Relaxed structures from a DFT study of the recoil ejection of Ge(SH) from the surface of Ge(100)-(2×1), with one SH and one H on each dimer, and every SH on the same side of the row

They can include metastable forms, forms that only their symmetry keeps from distorting, and reference structures, such as a clean host or a free molecule. Many lattices were held, and may come from another functional. Learned potentials proposed many of the starting structures, and made any amorphous part.

A slab (56 Ge, 24 H and 4 S atoms), relaxed in r2SCAN with the first 32 atoms held:
84
Lattice="11.3135 0 0 0 11.3135 0 0 0 25.6" pbc="T T F"
H 3.677 0.849 2.008
H 9.332 0.846 2.002
H 4.809 1.98 2.006
H 10.468 1.982 2.001
H 0.847 3.673 2.001
H 6.505 3.678 2.008
H 1.982 4.81 2.002
H 7.637 4.81 2.006
H 3.674 6.501 2
H 9.333 6.506 2.008
H 4.812 7.637 2.001
H 10.465 7.64 2.005
H 0.85 9.334 2.009
H 6.503 9.33 2.001
H 1.98 10.467 2.006
H 7.641 10.466 2
Ge 2.828 0 2.938
Ge 8.485 0 2.938
Ge 0 2.828 2.938
Ge 5.657 2.828 2.938
Ge 2.828 5.657 2.938
Ge 8.485 5.657 2.938
Ge 0 8.485 2.938
Ge 5.657 8.485 2.938
Ge 1.414 1.414 4.353
Ge 7.071 1.414 4.353
Ge 4.243 4.243 4.353
Ge 9.899 4.243 4.353
Ge 1.414 7.071 4.353
Ge 7.071 7.071 4.353
Ge 4.243 9.899 4.353
Ge 9.899 9.899 4.353
Ge 11.289 0.025 5.762
Ge 8.51 2.803 5.755
Ge 2.804 2.853 5.761
Ge 0.025 5.631 5.755
Ge 5.631 5.682 5.762
Ge 2.849 8.465 5.754
Ge 8.46 8.51 5.761
Ge 5.679 11.29 5.755
Ge 4.242 1.412 7.085
Ge 7.073 4.239 7.082
Ge 9.904 7.07 7.081
Ge 1.417 9.901 7.087
Ge 9.897 1.417 7.26
Ge 1.413 4.243 7.259
Ge 4.236 7.076 7.257
Ge 7.067 9.902 7.257
Ge 5.666 2.819 8.455
Ge 8.496 5.647 8.451
Ge 0.011 8.476 8.456
Ge 2.836 11.308 8.464
Ge 8.475 0.006 8.715
Ge 11.308 2.835 8.719
Ge 2.819 5.667 8.717
Ge 5.644 8.495 8.715
Ge 1.491 1.342 10.005
Ge 6.986 1.484 10.032
Ge 4.312 4.165 9.994
Ge 9.828 4.327 10.031
Ge 7.147 7 9.986
Ge 1.332 7.149 10.037
Ge 9.975 9.827 9.99
Ge 4.166 9.983 10.039
Ge 6.208 5.109 11.245
Ge 5.128 0.529 11.312
Ge 3.346 2.314 11.28
Ge 7.977 3.335 11.287
Ge 10.785 6.186 11.308
Ge 9.005 7.97 11.257
Ge 2.299 9.013 11.297
Ge 0.518 10.796 11.271
H 5.501 0.163 12.764
H 8.316 2.997 12.755
H 11.143 5.825 12.765
H 2.664 8.645 12.753
H 4.919 6.571 13.157
S 11.267 0.209 13.318
S 2.653 2.958 13.314
S 8.388 8.731 13.282
S 5.782 5.576 13.425
H 3.705 3.782 13.495
H 7.779 7.581 13.631
H 10.636 10.382 13.653
